Relaxed structures from a DFT study of the hcp Ru(0001) / AlAu2-terminated P21/m AuAl(101) junction

They can include metastable forms and reference structures, such as a clean host or a free molecule. Learned potentials proposed many of the starting structures, and made any amorphous part.

The stack (24 Al, 24 Au and 50 Ru atoms), relaxed in r2SCAN under constraints:
98
Lattice="7.0035 0 0 -3.2462 8.9914 0 0 0 36" pbc="T T F"
Ru 5.491 0.308 6.5
Ru 0.965 1.207 6.5
Ru 3.441 2.106 6.5
Ru -1.085 3.005 6.5
Ru 1.391 3.904 6.5
Ru 3.868 4.803 6.5
Ru -0.658 5.703 6.5
Ru 1.818 6.602 6.5
Ru -2.708 7.501 6.5
Ru -0.232 8.4 6.5
Ru 2.48 0.891 8.634
Ru 4.957 1.79 8.634
Ru 0.43 2.689 8.634
Ru 2.907 3.589 8.634
Ru -1.62 4.488 8.634
Ru 0.857 5.387 8.634
Ru 3.334 6.286 8.634
Ru -1.193 7.185 8.634
Ru 1.284 8.084 8.634
Ru -3.243 8.983 8.634
Ru 5.49 0.319 10.771
Ru 0.97 1.208 10.771
Ru 3.445 2.104 10.774
Ru 5.914 3.012 10.774
Ru 1.393 3.901 10.773
Ru 3.873 4.799 10.77
Ru -0.668 5.71 10.771
Ru 1.818 6.61 10.772
Ru -2.708 7.504 10.768
Ru -0.231 8.398 10.773
Ru 6.997 0.004 12.887
Ru 2.488 0.895 12.907
Ru 4.948 1.815 12.944
Ru 0.418 2.677 12.912
Ru 2.915 3.59 12.904
Ru -1.62 4.503 12.932
Ru 0.84 5.399 12.869
Ru 3.338 6.285 12.902
Ru -1.206 7.194 12.937
Ru 1.275 8.098 12.911
Ru 1.402 3.938 14.927
Ru 1.817 6.577 14.948
Ru 5.476 0.342 14.999
Ru 0.993 1.209 14.99
Ru 3.418 2.141 15.008
Ru 3.832 4.826 14.991
Ru -0.653 5.747 15.01
Ru 4.239 7.543 14.997
Ru -0.225 8.39 15.012
Ru -1.083 3.037 15.054
Al 0.931 2.623 17.13
Al -1.475 7.192 17.163
Al 1.54 7.785 17.157
Au 6.95 0.126 17.329
Al 5.012 2 17.284
Au -1.585 4.581 17.309
Au 1.663 5.138 17.286
Au 2.845 0.697 17.419
Al 3.448 4.358 18.841
Al 0.137 4.333 19.165
Al 3.655 8.175 19.629
Al -0.081 8.357 19.595
Au -0.109 1.848 19.654
Au -1.697 6.234 19.694
Au 1.714 6.501 19.771
Au 3.488 2.01 19.857
Au 5.127 0.135 21.425
Au 1.597 0.235 21.499
Au 3.476 4.667 21.464
Al 1.632 2.818 21.629
Al 5.29 2.77 21.64
Au -0.02 4.81 21.645
Al -1.758 6.696 22.27
Al 1.83 6.656 22.338
Al 0.113 8.829 23.335
Al 3.615 8.829 23.335
Al -0.049 3.711 23.953
Al 3.453 3.711 23.953
Au 1.671 1.796 24.133
Au 5.172 1.796 24.133
Au 0.041 6.347 24.204
Au 3.543 6.347 24.204
Au 1.767 4.663 25.847
Au 5.269 4.663 25.847
Au 3.384 0.223 25.917
Au 6.886 0.223 25.917
Al -1.644 7.299 26.098
Al 1.858 7.299 26.098
Al 1.695 2.181 26.716
Al 5.197 2.181 26.716
Al 0.016 4.328 27.721
Al 3.518 4.328 27.721
Al 0.11 8.202 28.339
Al 3.611 8.202 28.339
Au -1.672 6.287 28.52
Au 1.829 6.287 28.52
Au -0.055 1.846 28.59
Au 3.446 1.846 28.59

The stack (24 Al, 24 Au and 50 Ru atoms), relaxed in r2SCAN under constraints:
98
Lattice="7.0035 0 0 -3.2462 8.9914 0 0 0 36" pbc="T T F"
Ru 5.491 0.308 6.5
Ru 0.965 1.207 6.5
Ru 3.441 2.106 6.5
Ru -1.085 3.005 6.5
Ru 1.391 3.904 6.5
Ru 3.868 4.803 6.5
Ru -0.658 5.703 6.5
Ru 1.818 6.602 6.5
Ru -2.708 7.501 6.5
Ru -0.232 8.4 6.5
Ru 2.48 0.891 8.634
Ru 4.957 1.79 8.634
Ru 0.43 2.689 8.634
Ru 2.907 3.589 8.634
Ru -1.62 4.488 8.634
Ru 0.857 5.387 8.634
Ru 3.334 6.286 8.634
Ru -1.193 7.185 8.634
Ru 1.284 8.084 8.634
Ru -3.243 8.983 8.634
Ru 5.497 0.301 10.776
Ru 0.962 1.21 10.777
Ru 3.441 2.104 10.771
Ru -1.081 3.004 10.767
Ru 1.383 3.911 10.771
Ru 3.869 4.811 10.775
Ru -0.659 5.706 10.767
Ru 1.82 6.6 10.773
Ru -2.709 7.513 10.773
Ru -0.228 8.398 10.773
Ru 0 0.016 12.944
Ru 2.474 0.882 12.91
Ru 4.964 1.799 12.899
Ru 0.43 2.701 12.925
Ru 2.89 3.604 12.874
Ru -1.614 4.489 12.903
Ru 0.847 5.401 12.931
Ru 3.325 6.307 12.916
Ru -1.201 7.191 12.898
Ru 1.286 8.083 12.908
Ru 3.453 2.131 14.919
Ru 5.467 0.355 14.998
Ru 5.881 3.016 14.981
Ru 1.394 3.936 15.002
Ru 3.87 4.789 14.962
Ru -0.708 5.749 14.999
Ru 1.827 6.573 15.013
Ru 4.287 7.519 15.009
Ru -0.207 8.387 15.01
Ru 0.978 1.254 15.051
Al 3.026 0.905 17.13
Al 0.076 0.269 17.203
Al 0.624 5.514 17.189
Al 3.52 6.045 17.212
Au 0.416 2.907 17.312
Au 3.712 3.424 17.275
Au -1.277 7.331 17.389
Au 1.635 8.014 17.361
Al 5.567 3.658 18.87
Al 1.967 3.826 19.085
Au 2.043 6.268 19.634
Al -1.321 8.643 19.576
Au 3.511 1.781 19.696
Al 2.027 8.936 19.65
Au 0.209 1.599 19.797
Au -1.481 6.009 19.898
Au 3.806 7.923 21.427
Au 5.408 3.386 21.477
Au 0.335 7.859 21.487
Au 1.914 3.299 21.607
Al 3.622 5.308 21.629
Al 0.272 5.26 21.665
Al 0.097 1.419 22.345
Al 3.655 1.391 22.278
Al -1.444 8.236 23.335
Al 2.058 8.236 23.335
Al -1.537 4.363 23.953
Al 1.965 4.363 23.953
Au 0.245 6.278 24.133
Au 3.747 6.278 24.133
Au 1.874 1.727 24.204
Au 5.376 1.727 24.204
Au 0.148 3.411 25.847
Au 3.65 3.411 25.847
Au -1.469 7.851 25.917
Au 2.033 7.851 25.917
Al 0.058 0.774 26.098
Al 3.56 0.774 26.098
Al 0.22 5.893 26.716
Al 3.722 5.893 26.716
Al 1.899 3.745 27.721
Al 5.401 3.745 27.721
Al -1.44 8.864 28.339
Al 2.061 8.864 28.339
Au 0.086 1.787 28.52
Au 3.588 1.787 28.52
Au -1.531 6.227 28.59
Au 1.971 6.227 28.59

The stack (25 Al, 25 Au and 50 Ru atoms), relaxed in r2SCAN under constraints:
100
Lattice="7.0035 0 0 -3.2462 8.9914 0 0 0 36" pbc="T T F"
Ru 5.491 0.308 6.5
Ru 0.965 1.207 6.5
Ru 3.441 2.106 6.5
Ru -1.085 3.005 6.5
Ru 1.391 3.904 6.5
Ru 3.868 4.803 6.5
Ru -0.658 5.703 6.5
Ru 1.818 6.602 6.5
Ru -2.708 7.501 6.5
Ru -0.232 8.4 6.5
Ru 2.48 0.891 8.634
Ru 4.957 1.79 8.634
Ru 0.43 2.689 8.634
Ru 2.907 3.589 8.634
Ru -1.62 4.488 8.634
Ru 0.857 5.387 8.634
Ru 3.334 6.286 8.634
Ru -1.193 7.185 8.634
Ru 1.284 8.084 8.634
Ru -3.243 8.983 8.634
Ru 5.491 0.31 10.769
Ru 0.964 1.213 10.767
Ru 3.444 2.107 10.767
Ru -1.081 3.006 10.776
Ru 1.39 3.906 10.769
Ru 3.869 4.806 10.77
Ru -0.658 5.707 10.771
Ru 1.82 6.605 10.772
Ru 4.296 7.498 10.774
Ru -0.23 8.398 10.77
Ru 0 -0.001 12.875
Ru 2.479 0.895 12.886
Ru 4.956 1.802 12.918
Ru 0.429 2.69 12.937
Ru 2.898 3.597 12.895
Ru -1.622 4.497 12.889
Ru 0.852 5.394 12.895
Ru 3.34 6.291 12.927
Ru -1.2 7.189 12.935
Ru 1.283 8.095 12.913
Ru 5.504 0.336 14.985
Ru 0.976 1.173 15.009
Ru 3.412 2.12 14.971
Ru -1.084 3.025 15.023
Ru 1.394 3.943 14.99
Ru 3.884 4.757 14.986
Ru -0.648 5.691 14.997
Ru 1.799 6.599 14.988
Ru 4.28 7.534 15.048
Ru -0.241 8.43 14.986
Al 3.374 6.192 17.042
Al 4.885 1.872 17.118
Al 0.493 2.645 17.121
Al -1.217 7.233 17.127
Al 1.311 8.126 17.074
Au 2.849 3.538 17.399
Au -1.556 4.468 17.435
Au 6.85 0.016 17.517
Au 2.574 0.759 17.467
Au 0.928 5.665 17.517
Au 6.112 2.082 19.497
Al 2.609 4.95 19.483
Au -2.282 6.545 19.533
Al -0.276 4.541 19.615
Al -0.847 8.813 19.81
Al 3.01 8.483 19.99
Au 2.524 2.446 20.084
Au 0.91 6.952 20.134
Au 4.442 0.699 21.593
Au 0.883 0.82 21.731
Al 4.55 3.261 21.767
Au -0.825 5.326 21.913
Au 3.033 5.422 21.913
Al 1.104 3.522 21.951
Al -2.35 7.367 22.506
Al 1.113 7.258 22.617
Al 2.681 0.445 23.588
Al 6.183 0.445 23.588
Al -0.728 4.318 24.206
Al 2.774 4.318 24.206
Au 0.992 2.403 24.387
Au 4.494 2.403 24.387
Au -0.637 6.954 24.457
Au 2.865 6.954 24.457
Au 1.089 5.27 26.1
Au 4.59 5.27 26.1
Au 2.706 0.83 26.171
Au 6.207 0.83 26.171
Al -2.322 7.906 26.351
Al 1.179 7.906 26.351
Al 1.017 2.788 26.969
Al 4.519 2.788 26.969
Al -0.662 4.936 27.975
Al 2.84 4.936 27.975
Al -0.569 8.809 28.592
Al 2.933 8.809 28.592
Au -0.734 2.454 28.844
Au 2.768 2.454 28.844
Au -2.351 6.894 28.773
Au 1.151 6.894 28.773

The stack (25 Al, 25 Au and 50 Ru atoms), relaxed in r2SCAN under constraints:
100
Lattice="7.0035 0 0 -3.2462 8.9914 0 0 0 36" pbc="T T F"
Ru 5.491 0.308 6.5
Ru 0.965 1.207 6.5
Ru 3.441 2.106 6.5
Ru -1.085 3.005 6.5
Ru 1.391 3.904 6.5
Ru 3.868 4.803 6.5
Ru -0.658 5.703 6.5
Ru 1.818 6.602 6.5
Ru -2.708 7.501 6.5
Ru -0.232 8.4 6.5
Ru 2.48 0.891 8.634
Ru 4.957 1.79 8.634
Ru 0.43 2.689 8.634
Ru 2.907 3.589 8.634
Ru -1.62 4.488 8.634
Ru 0.857 5.387 8.634
Ru 3.334 6.286 8.634
Ru -1.193 7.185 8.634
Ru 1.284 8.084 8.634
Ru -3.243 8.983 8.634
Ru 5.491 0.314 10.771
Ru 0.965 1.213 10.77
Ru 3.443 2.11 10.771
Ru -1.085 3.008 10.769
Ru 1.39 3.905 10.771
Ru 3.866 4.811 10.771
Ru -0.662 5.708 10.769
Ru 1.819 6.609 10.769
Ru -2.709 7.503 10.772
Ru -0.233 8.404 10.768
Ru 2.477 0.907 12.911
Ru 4.959 1.792 12.91
Ru 0.418 2.697 12.911
Ru 2.902 3.599 12.903
Ru 5.374 4.493 12.902
Ru 0.856 5.399 12.896
Ru 3.333 6.299 12.927
Ru -1.199 7.192 12.908
Ru 1.28 8.103 12.9
Ru 3.757 8.988 12.895
Ru 5.488 0.338 15.024
Ru 0.96 1.227 14.999
Ru 3.449 2.132 15.001
Ru 5.894 3.045 15.005
Ru 1.368 3.93 14.986
Ru 3.852 4.835 15.009
Ru -0.657 5.708 14.973
Ru 1.806 6.653 14.987
Ru -2.709 7.526 15.011
Ru -0.255 8.419 14.974
Al 4.025 0.573 17.107
Al 1.922 2.48 17.091
Al 2.237 5.211 17.099
Al -2.135 5.967 17.143
Al 6.437 1.534 17.166
Au 0.247 6.893 17.353
Au 1.578 0.003 17.5
Au 4.199 3.355 17.507
Au -0.061 4.064 17.476
Au 2.865 7.762 17.482
Al 0.078 8.188 19.526
Au 5.487 0.778 19.642
Au 3.16 5.25 19.563
Al 4.235 7.635 19.632
Au -0.868 5.74 19.71
Al -0.068 3.11 19.834
Al 3.764 2.689 19.977
Au 1.628 1.148 20.135
Au 1.949 3.756 21.663
Au 5.462 3.946 21.783
Al 2.203 6.34 21.827
Al -1.311 6.666 22.024
Au 0.658 8.426 21.95
Au 3.769 8.441 21.957
Al 5.457 1.482 22.506
Al 1.94 1.297 22.638
Al 0.251 3.517 23.629
Al 3.753 3.517 23.629
Al 0.344 7.39 24.246
Al 3.846 7.39 24.246
Au -1.438 5.475 24.427
Au 2.064 5.475 24.427
Au 0.179 1.035 24.498
Au 3.681 1.035 24.498
Au -1.342 8.342 26.14
Au 2.16 8.342 26.14
Au 0.275 3.902 26.211
Au 3.777 3.902 26.211
Al 1.995 1.987 26.392
Al 5.497 1.987 26.392
Al -1.413 5.86 27.009
Al 2.088 5.86 27.009
Al 0.41 8.008 28.015
Al 3.911 8.008 28.015
Al 0.247 2.889 28.633
Al 3.749 2.889 28.633
Au 1.967 0.975 28.813
Au 5.469 0.975 28.813
Au 0.338 5.526 28.884
Au 3.84 5.526 28.884

The stack (24 Al, 24 Au and 50 Ru atoms), relaxed in r2SCAN under constraints:
98
Lattice="7.0035 0 0 -3.2462 8.9914 0 0 0 36" pbc="T T F"
Ru 5.491 0.308 6.5
Ru 0.965 1.207 6.5
Ru 3.441 2.106 6.5
Ru -1.085 3.005 6.5
Ru 1.391 3.904 6.5
Ru 3.868 4.803 6.5
Ru -0.658 5.703 6.5
Ru 1.818 6.602 6.5
Ru -2.708 7.501 6.5
Ru -0.232 8.4 6.5
Ru 2.48 0.891 8.634
Ru 4.957 1.79 8.634
Ru 0.43 2.689 8.634
Ru 2.907 3.589 8.634
Ru -1.62 4.488 8.634
Ru 0.857 5.387 8.634
Ru 3.334 6.286 8.634
Ru -1.193 7.185 8.634
Ru 1.284 8.084 8.634
Ru -3.243 8.983 8.634
Ru 5.494 0.302 10.776
Ru 0.956 1.204 10.763
Ru 3.443 2.107 10.765
Ru 5.914 3.008 10.772
Ru 1.391 3.909 10.764
Ru 3.868 4.814 10.769
Ru -0.66 5.71 10.768
Ru 1.819 6.605 10.782
Ru 4.295 7.5 10.786
Ru -0.235 8.395 10.773
Ru 2.46 0.906 12.87
Ru 4.952 1.786 12.901
Ru 0.436 2.697 12.882
Ru 2.908 3.589 12.892
Ru 5.373 4.507 12.91
Ru 0.839 5.39 12.895
Ru 3.33 6.309 12.941
Ru -1.201 7.173 12.94
Ru 1.287 8.1 12.927
Ru -3.238 8.978 12.94
Ru -0.234 8.481 14.949
Ru 5.48 0.304 15.013
Ru 0.961 1.235 14.975
Ru 3.432 2.117 14.975
Ru -1.089 3.03 14.964
Ru 1.408 3.935 14.961
Ru 3.853 4.793 14.973
Ru -0.656 5.669 15.04
Ru 1.798 6.612 14.996
Ru 4.286 7.521 15.115
Al 0.425 2.875 17.017
Al 4.532 3.219 17.049
Al -0.568 7.295 17.109
Al 2.552 7.76 17.204
Au 3.928 0.633 17.347
Au 1.205 5.391 17.381
Au 4.398 5.78 17.494
Au 0.915 0.334 17.564
Al 5.905 1.597 18.838
Al 2.539 1.953 18.953
Al -0.704 5.811 19.411
Al 2.649 5.692 19.493
Au 0.783 3.705 19.656
Au 4.509 3.828 19.689
Au -0.627 8.401 19.807
Au 2.85 8.29 19.864
Au 6.138 2.089 21.445
Au 4.554 6.514 21.415
Au 1.032 6.568 21.422
Au 2.615 2.16 21.496
Al 0.886 0.172 21.656
Al 4.352 0.215 21.665
Al 0.933 4.09 22.258
Al 4.473 4.054 22.287
Al -0.717 6.259 23.3
Al 2.785 6.259 23.3
Al 2.623 1.141 23.917
Al 6.125 1.141 23.917
Au -2.405 8.217 24.098
Au 1.096 8.217 24.098
Au -0.788 3.777 24.168
Au 2.713 3.777 24.168
Au 0.937 2.093 25.811
Au 4.439 2.093 25.811
Au -0.692 6.644 25.882
Au 2.81 6.644 25.882
Al 1.028 4.729 26.063
Al 4.53 4.729 26.063
Al -2.381 8.602 26.68
Al 1.121 8.602 26.68
Al 2.688 1.758 27.686
Al 6.19 1.758 27.686
Al -0.72 5.632 28.304
Al 2.782 5.632 28.304
Au 1 3.717 28.484
Au 4.501 3.717 28.484
Au -0.63 8.268 28.555
Au 2.872 8.268 28.555

One of the parted halves (50 Ru atoms), relaxed in r2SCAN with the first 20 atoms held:
50
Lattice="7.0035 0 0 -3.2462 8.9914 0 0 0 36" pbc="T T F"
Ru 5.491 0.308 6.5
Ru 0.965 1.207 6.5
Ru 3.441 2.106 6.5
Ru -1.085 3.005 6.5
Ru 1.391 3.904 6.5
Ru 3.868 4.803 6.5
Ru -0.658 5.703 6.5
Ru 1.818 6.602 6.5
Ru -2.708 7.501 6.5
Ru -0.232 8.4 6.5
Ru 2.48 0.891 8.634
Ru 4.957 1.79 8.634
Ru 0.43 2.689 8.634
Ru 2.907 3.589 8.634
Ru -1.62 4.488 8.634
Ru 0.857 5.387 8.634
Ru 3.334 6.286 8.634
Ru -1.193 7.185 8.634
Ru 1.284 8.084 8.634
Ru -3.243 8.983 8.634
Ru 5.493 0.31 10.768
Ru 0.966 1.209 10.768
Ru 3.443 2.108 10.768
Ru -1.084 3.008 10.768
Ru 1.393 3.906 10.768
Ru 3.87 4.806 10.768
Ru -0.657 5.705 10.768
Ru 1.82 6.604 10.768
Ru -2.707 7.503 10.768
Ru -0.23 8.402 10.768
Ru 2.479 0.894 12.918
Ru 4.956 1.795 12.918
Ru 0.43 2.692 12.917
Ru 2.906 3.593 12.918
Ru -1.621 4.491 12.918
Ru 0.856 5.391 12.918
Ru 3.333 6.289 12.917
Ru -1.194 7.189 12.918
Ru 1.283 8.087 12.917
Ru -3.245 8.988 12.918
Ru 5.486 0.326 14.974
Ru 0.96 1.219 14.975
Ru 3.437 2.125 14.974
Ru -1.09 3.018 14.975
Ru 1.386 3.922 14.974
Ru 3.864 4.816 14.975
Ru -0.663 5.721 14.974
Ru 1.814 6.615 14.975
Ru -2.713 7.519 14.974
Ru -0.236 8.413 14.975

One of the parted halves (24 Al and 24 Au atoms), relaxed in r2SCAN with the first 24 atoms held:
48
Lattice="7.0035 0 0 -3.2462 8.9914 0 0 0 36" pbc="T T F"
Al -1.444 8.236 23.335
Al 2.058 8.236 23.335
Al -1.537 4.363 23.953
Al 1.965 4.363 23.953
Au 0.245 6.278 24.133
Au 3.747 6.278 24.133
Au 1.874 1.727 24.204
Au 5.376 1.727 24.204
Au 0.148 3.411 25.847
Au 3.65 3.411 25.847
Au -1.469 7.851 25.917
Au 2.033 7.851 25.917
Al 0.058 0.774 26.098
Al 3.56 0.774 26.098
Al 0.22 5.893 26.716
Al 3.722 5.893 26.716
Al 1.899 3.745 27.721
Al 5.401 3.745 27.721
Al -1.44 8.864 28.339
Al 2.061 8.864 28.339
Au 0.086 1.787 28.52
Au 3.588 1.787 28.52
Au -1.531 6.227 28.59
Au 1.971 6.227 28.59
Au 0.088 3.678 16.95
Al -0.009 1.118 17.171
Au 3.772 3.262 17.202
Au 2.303 7.948 17.219
Au -1.711 8.008 17.207
Al 3.57 0.636 17.267
Al 3.81 5.826 17.744
Al 0.27 6.196 17.654
Al 1.854 3.73 18.748
Al 5.531 3.75 18.906
Al -1.411 8.86 19.576
Al 2.123 8.857 19.585
Au 3.614 1.708 19.773
Au 0.139 1.796 19.77
Au -1.434 6.206 19.767
Au 1.992 6.16 19.754
Au 3.807 7.941 21.427
Au 1.976 3.433 21.452
Au 5.392 3.378 21.519
Au 0.317 7.903 21.452
Al 0.198 5.268 21.698
Al 3.726 5.332 21.677
Al 3.616 1.421 22.335
Al 0.136 1.451 22.33
